Relaxed structures: Fm-3m LaH2(111) on P63/mmc MoTe2(0001)

3 cells of LaH2(111) on 4 of MoTe2(0001), with [11-2] along [11-20]; the film is strained by +2.5% and +2.5% in the plane and −0.6% along its normal. The learned potential PET-MAD placed the film on the substrate, for up to three pairs of terminations. DFT then relaxed up to 6 Å on each side of the interface, with the rest of the substrate held and the rest of the film rigid, and the same atoms of each slab alone.

The interface (24 H, 12 La, 16 Mo and 32 Te atoms), relaxed in r2SCAN+rVV10:
84
Lattice="7.0916 0 0 -3.5458 6.1415 0 0 0 51.84" pbc="T T F"
Te 1.768 1.024 6.803
Te 5.314 1.024 6.803
Te -0.005 4.094 6.803
Te 3.541 4.094 6.803
Mo -0.007 2.048 8.592
Mo 3.539 2.048 8.592
Mo -1.78 5.119 8.592
Mo 1.766 5.119 8.592
Te 1.767 1.024 10.386
Te 5.313 1.024 10.386
Te -0.006 4.094 10.386
Te 3.54 4.094 10.386
Te 0 2.047 13.864
Te 3.546 2.047 13.864
Te -1.773 5.118 13.864
Te 1.773 5.118 13.864
Mo 1.773 1.024 15.659
Mo 5.319 1.024 15.659
Mo 0 4.094 15.659
Mo 3.546 4.094 15.659
Te 0 2.047 17.455
Te 3.546 2.047 17.455
Te -1.773 5.118 17.455
Te 1.773 5.118 17.455
Te 1.773 1.024 20.984
Te 5.319 1.024 20.984
Te 0 4.094 20.984
Te 3.546 4.094 20.984
Mo 0 2.047 22.779
Mo 3.546 2.047 22.779
Mo -1.773 5.118 22.779
Mo 1.773 5.118 22.779
Te 1.773 1.024 24.575
Te 5.319 1.024 24.575
Te 0 4.094 24.575
Te 3.546 4.094 24.575
Te 3.559 2.039 27.867
Te 0.028 1.967 28.171
Te -1.829 5.135 28.167
Te 1.844 5.153 28.171
Mo 2.055 1.138 29.907
Mo 5.087 1.179 29.907
Mo 3.547 3.791 29.908
Mo 0.01 4.088 29.854
Te 0.05 2.015 31.57
Te -1.792 5.09 31.582
Te 1.792 5.146 31.573
Te 3.564 2.036 32.07
H 0.035 4.079 34.247
H -3.512 6.129 34.253
La -1.131 2.023 34.611
La 2.399 4.1 34.606
La -1.164 6.116 34.613
H 1.154 2.036 35.321
H -2.296 4.132 35.322
H 1.247 6.07 35.322
H 3.581 2.032 35.49
H -1.135 2.043 37.027
H 2.388 4.084 37.025
H -1.141 6.112 37.03
La 1.195 2.033 37.815
La -2.316 4.101 37.815
La 1.233 6.107 37.815
H 3.583 2.032 38.567
H 0.037 4.079 38.567
H -3.508 6.127 38.567
H 1.22 2.031 40.226
H -2.325 4.078 40.226
H 1.22 6.125 40.226
La 3.585 2.033 41.018
La 0.039 4.08 41.018
La -3.507 6.127 41.018
H -1.146 2.033 41.825
H 2.4 4.08 41.825
H -1.146 6.128 41.825
H 3.582 2.025 43.509
H 0.036 4.072 43.509
H -3.51 6.119 43.509
La -1.141 2.028 44.171
La 2.404 4.075 44.171
La -1.141 6.122 44.171
H 1.218 2.025 45.025
H -2.328 4.072 45.025
H 1.218 6.12 45.025

The strained slab of Fm-3m LaH2(111) alone (24 H and 12 La atoms), relaxed in r2SCAN+rVV10:
36
Lattice="7.0916 0 0 -3.5458 6.1415 0 0 0 25.6" pbc="T T F"
H 3.591 2.024 7.184
H 0.045 4.071 7.184
H -3.5 6.118 7.184
La -1.137 2.024 8.064
La 2.409 4.072 8.064
La -1.137 6.119 8.064
H 1.227 2.024 8.701
H -2.318 4.071 8.701
H 1.227 6.119 8.701
H -1.136 2.025 10.396
H 2.41 4.072 10.396
H -1.136 6.119 10.396
La 1.227 2.022 11.171
La -2.319 4.07 11.171
La 1.227 6.117 11.171
H 3.591 2.024 11.968
H 0.045 4.071 11.968
H -3.501 6.118 11.968
H 1.228 2.023 13.627
H -2.317 4.07 13.627
H 1.228 6.117 13.627
La 3.593 2.024 14.419
La 0.047 4.071 14.419
La -3.499 6.118 14.419
H -1.138 2.025 15.227
H 2.408 4.072 15.227
H -1.138 6.119 15.227
H 3.59 2.016 16.91
H 0.044 4.064 16.91
H -3.502 6.111 16.91
La -1.134 2.019 17.572
La 2.412 4.066 17.572
La -1.134 6.114 17.572
H 1.226 2.017 18.426
H -2.32 4.064 18.426
H 1.226 6.111 18.426
